Relaxed structures: Fm-3m Au(110) on Imma NiFe2O4(100) [spinel (110)]

4 cells of Au(110) on 1 of NiFe2O4(100), with [1-10] along [010]; the film is strained by +0.9% and +0.2% in the plane and −0.6% along its normal. The learned potential PET-MAD placed the film on the substrate, for up to three pairs of terminations. DFT then relaxed up to 6 Å on each side of the interface, with the rest of the substrate held and the rest of the film rigid, and the same atoms of each slab alone.

The interface (Au32Fe32Ni16O64), relaxed in r2SCAN+rVV10:
144
Lattice="5.8651 0 0 0 8.24 0 0 0 50.4" pbc="T T F"
O 1.465 0.147 7.664
O 1.466 3.674 7.762
Fe 1.467 1.888 7.91
Ni 0.124 4.22 9.177
Ni 2.807 4.217 9.178
Fe 1.465 7.283 9.152
O 0.019 2.108 9.259
O 2.912 2.106 9.257
O 2.942 6.171 9.256
O 5.851 6.173 9.256
Fe 4.398 1.181 9.605
O 4.397 4.178 10.484
Fe 4.396 6.181 10.49
O 1.466 0.167 10.725
O 1.465 3.995 10.656
Fe 1.463 2.086 10.764
O 4.398 8.116 10.785
Fe 4.398 3.228 12.11
Fe 1.466 5.121 12.146
O 3.042 6.158 12.145
O 5.754 6.158 12.146
O 0.056 2.063 12.154
O 2.875 2.063 12.153
Ni 0.018 8.196 12.166
Ni 2.915 8.197 12.166
O 1.466 0.069 13.553
Fe 1.466 2.06 13.611
Fe 4.399 6.18 13.611
O 4.399 8.171 13.553
O 1.466 4.051 13.668
O 4.399 4.189 13.668
Fe 4.399 1.01 15.077
O 0.079 2.079 15.077
O 2.854 2.079 15.077
Ni 0 4.12 15.077
Ni 2.933 4.12 15.077
O 3.011 6.16 15.077
O 5.787 6.16 15.077
Fe 1.466 7.23 15.077
Fe 1.466 2.06 16.543
O 1.466 4.051 16.485
O 4.399 4.189 16.485
Fe 4.399 6.18 16.543
O 1.466 0.069 16.6
O 4.399 8.171 16.6
Ni 0 0 18.009
Ni 2.933 0 18.009
O 0.079 2.041 18.009
O 2.854 2.041 18.009
Fe 4.399 3.11 18.009
Fe 1.466 5.13 18.009
O 3.011 6.2 18.009
O 5.787 6.2 18.009
O 1.466 0.069 19.417
O 4.399 8.171 19.417
Fe 1.466 2.06 19.475
O 1.466 4.051 19.532
O 4.399 4.189 19.532
Fe 4.399 6.18 19.475
Fe 4.399 1.01 20.941
O 0.079 2.079 20.941
O 2.854 2.079 20.941
Ni 0 4.12 20.941
Ni 2.933 4.12 20.941
O 3.011 6.16 20.941
O 5.787 6.16 20.941
Fe 1.466 7.23 20.941
O 1.466 4.051 22.349
O 4.399 4.189 22.349
Fe 1.466 2.06 22.407
Fe 4.399 6.18 22.407
O 1.466 0.069 22.465
O 4.399 8.171 22.465
Ni 0 0 23.873
Ni 2.933 0 23.873
O 0.079 2.041 23.873
O 2.854 2.041 23.873
Fe 4.399 3.11 23.873
Fe 1.466 5.13 23.873
O 3.011 6.2 23.873
O 5.787 6.2 23.873
O 1.466 0.069 25.281
Fe 1.466 2.06 25.339
Fe 4.399 6.18 25.339
O 4.399 8.171 25.281
O 1.466 4.051 25.397
O 4.399 4.189 25.397
Fe 4.404 1.048 26.781
O 0.098 2.08 26.803
O 2.844 2.081 26.802
Ni 0.009 4.107 26.806
Ni 2.927 4.109 26.807
O 3.002 6.159 26.814
O 5.802 6.159 26.807
Fe 1.47 7.253 26.814
O 4.402 4.191 28.204
Fe 4.408 6.144 28.232
O 1.467 4.059 28.267
O 4.405 8.14 28.275
O 1.477 0.055 28.379
Fe 1.486 2.083 28.43
Ni 2.987 0.024 29.664
Ni 5.827 0.042 29.674
O 0.039 1.97 29.68
O 2.916 1.985 29.695
Fe 4.411 3.032 29.698
Fe 1.469 5.168 29.735
O 5.846 6.271 29.746
O 3.007 6.199 29.773
O 4.632 4.242 31.115
Fe 4.44 6.126 31.134
O 4.38 8.041 31.063
Au 0.748 3.998 32.038
Au 0.503 0.721 32.687
Au 3.403 0.767 32.796
Au 3.089 4.811 32.924
Au 4.888 6.689 33.904
Au 4.91 2.779 34.078
Au 1.837 6.908 34.057
Au 1.937 2.628 34.168
Au 0.51 4.767 35.474
Au 0.438 0.607 35.56
Au 3.42 0.629 35.596
Au 3.436 4.775 35.648
Au 1.94 2.702 37.014
Au 4.911 2.695 36.991
Au 1.94 6.806 36.989
Au 4.902 6.815 36.958
Au 0.496 0.629 38.455
Au 3.429 0.629 38.455
Au 0.496 4.749 38.455
Au 3.429 4.749 38.455
Au 1.965 2.687 39.855
Au 4.898 2.687 39.855
Au 1.965 6.807 39.855
Au 4.898 6.807 39.855
Au 0.498 0.624 41.436
Au 3.43 0.624 41.436
Au 0.498 4.744 41.436
Au 3.43 4.744 41.436
Au 1.965 2.684 42.677
Au 4.898 2.684 42.677
Au 1.965 6.804 42.677
Au 4.898 6.804 42.677

The strained slab of Fm-3m Au(110) alone (Au32), relaxed in r2SCAN+rVV10:
32
Lattice="5.8651 0 0 0 8.24 0 0 0 23.04" pbc="T T F"
Au 0.497 0.64 6.561
Au 3.433 0.641 6.562
Au 0.499 4.748 6.56
Au 3.431 4.75 6.558
Au 1.963 2.693 7.803
Au 4.895 2.696 7.808
Au 1.962 6.818 7.788
Au 4.896 6.814 7.792
Au 0.492 0.635 9.381
Au 3.425 0.633 9.382
Au 0.493 4.76 9.381
Au 3.425 4.76 9.381
Au 1.957 2.698 10.775
Au 4.888 2.698 10.776
Au 1.956 6.817 10.775
Au 4.889 6.818 10.776
Au 0.487 0.637 12.261
Au 3.419 0.637 12.261
Au 0.487 4.757 12.261
Au 3.419 4.757 12.261
Au 1.955 2.695 13.66
Au 4.888 2.695 13.66
Au 1.955 6.815 13.66
Au 4.888 6.815 13.66
Au 0.488 0.632 15.242
Au 3.42 0.632 15.242
Au 0.488 4.752 15.242
Au 3.42 4.752 15.242
Au 1.955 2.692 16.483
Au 4.888 2.692 16.483
Au 1.955 6.812 16.483
Au 4.888 6.812 16.483
